Relaxed structures: Si0.3125Ge0.6875/Si0.125Ge0.875 on Si0.25Ge0.75(001)

Each layer is strained to the substrate's lattice, and an alloy is one quasirandom cell.

A superlattice of the two layers (Ge75Si21), relaxed in r2SCAN:
96
Lattice="7.9139 0 0 0 7.9139 0 0 0 33.5947" pbc="T T T"
Ge 3.949 3.927 0.636
Si 0.026 0.007 0.706
Ge 3.928 0.032 0.673
Si 0.007 3.95 0.671
Ge 5.957 3.946 2.046
Si 1.961 0.014 2.054
Ge 5.953 0.011 2.055
Ge 1.955 3.944 2.056
Ge 1.973 5.966 3.427
Ge 1.991 1.948 3.476
Ge 5.92 1.977 3.495
Ge 5.938 5.937 3.459
Ge 0.002 1.949 4.907
Si 3.951 1.975 4.862
Ge 3.944 5.939 4.858
Ge 0.01 5.967 4.873
Ge 3.951 0.028 6.259
Ge 3.945 3.929 6.254
Ge 0.009 3.971 6.276
Si 0.004 7.902 6.28
Ge 1.95 0.002 7.682
Ge 1.977 3.954 7.706
Ge 5.934 3.982 7.679
Ge 5.961 7.888 7.657
Si 1.941 1.975 9.063
Ge 5.973 1.97 9.068
Si 1.996 5.939 9.058
Si 5.917 5.943 9.062
Ge 3.926 1.97 10.405
Ge 0.004 5.937 10.429
Si 3.953 5.943 10.381
Si 0.03 1.976 10.452
Si 0.031 0.024 11.797
Si 0.003 3.932 11.782
Ge 3.955 3.99 11.778
Ge 3.926 7.88 11.796
Ge 5.963 0.004 13.158
Ge 1.948 3.96 13.174
Ge 5.967 3.952 13.179
Si 1.953 7.911 13.166
Ge 1.999 1.945 14.568
Ge 5.916 1.965 14.605
Ge 5.961 5.948 14.587
Ge 1.953 5.968 14.563
Ge 0.012 1.94 16.003
Si 3.946 1.967 15.967
Ge 3.949 5.948 15.96
Ge 0.009 5.972 16.035
Ge 3.95 3.931 17.341
Si 0.028 0.012 17.428
Ge 3.929 0.027 17.379
Ge 0.008 3.944 17.395
Si 1.966 0.011 18.776
Ge 5.951 0.012 18.774
Ge 1.993 3.946 18.795
Ge 5.922 3.945 18.783
Ge 2.007 1.947 20.201
Ge 5.907 1.976 20.22
Ge 5.933 5.938 20.186
Ge 1.981 5.966 20.166
Ge 0.004 1.976 21.604
Si 3.953 1.972 21.605
Ge 0.004 5.939 21.604
Ge 3.952 5.944 21.6
Ge 0 0.006 23.029
Ge 3.957 0.028 23
Ge 3.953 3.931 22.995
Ge 0.005 3.952 23.025
Ge 1.988 0.01 24.435
Ge 5.926 0.01 24.434
Ge 1.985 3.948 24.441
Ge 5.93 3.949 24.44
Ge 1.981 5.939 25.844
Ge 5.935 5.944 25.849
Ge 2.005 1.976 25.875
Ge 5.91 1.971 25.879
Ge 0.004 1.948 27.279
Si 3.955 1.974 27.266
Ge 3.955 5.94 27.265
Ge 0.004 5.966 27.279
Si 0.026 0.006 28.682
Ge 3.931 0.027 28.67
Ge 3.96 3.93 28.651
Ge 7.911 3.952 28.667
Si 1.953 0.008 30.046
Ge 5.963 0.008 30.049
Ge 1.979 3.948 30.072
Ge 5.935 3.947 30.087
Ge 1.966 5.968 31.441
Ge 1.991 1.944 31.469
Ge 5.923 1.964 31.506
Ge 5.948 5.948 31.479
Ge 0.011 1.968 32.914
Si 3.947 1.963 32.856
Ge 0.012 5.946 32.918
Ge 3.946 5.952 32.858
